Relaxed structures from a DFT study of one Sn atom on free-standing monolayer 1T-HfS2 with two S vacancies, one in each face and as close as they can be

They can include metastable forms and reference structures, such as a clean host or a free molecule. Learned potentials proposed many of the starting structures, and made any amorphous part.

A slab (Hf16S30Sn, net moment 2 μB), relaxed in r2SCAN+rVV10:
47
Lattice="14.5334 0 0 -7.2667 12.5863 0 0 0 17" pbc="T T F"
S -0.922 5.744 6.625
S 2.736 5.751 6.632
S 9.959 5.752 6.621
S -2.755 8.92 6.624
S 0.913 8.921 6.625
S -0.92 12.085 6.632
S 0.842 2.565 6.742
S 4.538 2.623 6.681
S 8.184 2.602 6.707
S 11.846 2.563 6.726
S 6.343 5.79 6.707
S 8.139 8.981 6.725
S -4.627 12.038 6.741
S 4.532 9.004 6.77
S 2.794 12.013 6.769
Hf -0.921 7.861 8.018
Hf 2.754 1.592 8.085
Hf 8.164 4.715 8.134
Hf 0.921 4.764 8.079
Hf 11.767 4.773 8.078
Hf 2.686 7.799 8.076
Hf 10.014 7.807 8.076
Hf -2.683 11.006 8.078
Hf 0.828 11.018 8.077
Hf 6.364 1.578 8.158
Hf 9.991 1.573 8.163
Hf 4.545 4.725 8.157
Hf 6.355 7.867 8.162
Hf -0.925 1.828 8.309
Hf -6.149 10.873 8.308
Hf 4.276 10.863 8.416
S 4.524 0.504 9.548
S 11.882 0.484 9.549
S 2.698 3.671 9.549
S -2.713 6.828 9.533
S 0.873 6.825 9.518
S -0.923 9.934 9.519
S 6.359 10.053 9.547
S 8.161 0.5 9.583
S 6.359 3.674 9.582
S 10 3.687 9.563
S -0.904 3.804 9.647
S 4.511 6.823 9.582
S 8.191 6.82 9.562
S -4.427 9.905 9.646
S 2.562 9.873 9.7
Sn 0.847 0.493 10.379

A slab (Hf16S30Sn, net moment 2 μB), relaxed in r2SCAN+rVV10:
47
Lattice="14.5334 0 0 -7.2667 12.5863 0 0 0 17" pbc="T T F"
S 4.646 2.685 6.539
S 0.889 2.53 6.553
S 11.737 2.602 6.551
S -0.94 5.738 6.558
S 2.756 5.758 6.585
S 9.96 5.753 6.615
S -2.769 8.907 6.558
S 0.902 8.914 6.567
S 8.12 8.867 6.551
S 4.558 8.956 6.632
S -4.633 12.095 6.554
S -0.904 12.098 6.585
S 2.766 12.059 6.632
S 8.176 2.635 6.653
S 6.368 5.767 6.653
Hf 2.911 1.683 7.83
Hf 13.537 1.688 7.886
Hf 8.228 10.883 7.886
Hf 0.901 4.737 7.969
Hf 11.771 4.751 8.048
Hf 2.684 7.836 8.021
Hf 9.998 7.822 8.048
Hf -0.929 7.857 7.984
Hf -2.716 11.001 7.969
Hf 0.859 10.997 8.021
Hf 6.415 1.567 8.112
Hf 9.952 1.586 8.075
Hf 4.563 4.776 8.112
Hf 6.347 7.829 8.075
Hf 4.379 10.921 8.127
Hf 8.18 4.725 8.157
S 4.443 0.533 9.423
S -0.88 3.566 9.437
S 2.681 3.585 9.423
S 0.87 6.781 9.447
S -4.621 10.045 9.437
S -0.961 9.953 9.447
S 8.17 0.487 9.534
S 11.912 0.512 9.5
S 6.346 3.667 9.547
S 10.02 3.656 9.54
S -2.722 6.822 9.493
S 4.505 6.835 9.534
S 8.174 6.854 9.54
S 2.678 9.94 9.54
S 6.398 10.064 9.5
Sn 7.076 12.479 10.461

A slab (Hf16S30Sn), relaxed in r2SCAN+rVV10:
47
Lattice="14.5334 0 0 -7.2667 12.5863 0 0 0 17" pbc="T T F"
Sn 5.274 11.441 6.499
S 4.657 2.691 7.291
S -0.919 5.744 7.33
S -2.755 8.92 7.343
S 11.805 2.516 7.393
S 2.746 5.807 7.386
S 9.959 5.753 7.375
S 0.942 8.935 7.39
S 8.081 8.968 7.4
S -0.87 12.066 7.388
S 0.845 2.488 7.452
S 8.232 2.617 7.459
S 6.382 5.825 7.451
S -4.692 12.076 7.455
S 4.576 9.074 7.584
S 2.876 12.012 7.578
Hf 2.943 1.708 8.62
Hf -0.933 7.854 8.746
Hf 0.922 4.732 8.771
Hf -2.742 4.772 8.813
Hf -4.506 7.823 8.817
Hf -2.703 11.021 8.775
Hf 6.436 1.574 8.88
Hf 13.517 1.69 8.892
Hf 8.188 4.728 8.898
Hf 4.583 4.789 8.875
Hf 2.674 7.85 8.887
Hf 8.222 10.863 8.899
Hf 0.868 10.978 8.892
Hf 9.978 1.617 8.97
Hf 6.384 7.831 8.976
Hf 4.447 10.963 9.405
S 4.487 0.553 10.201
S 2.716 3.616 10.209
S 0.867 6.78 10.244
S -0.89 3.675 10.272
S 6.362 3.679 10.314
S 10.031 3.719 10.337
S -2.709 6.831 10.279
S 8.234 6.833 10.332
S -0.966 9.95 10.257
S -4.529 9.985 10.276
S 8.182 0.51 10.363
S 4.522 6.844 10.364
S 11.885 0.605 10.453
S 2.562 9.876 10.501
S 6.461 10 10.46
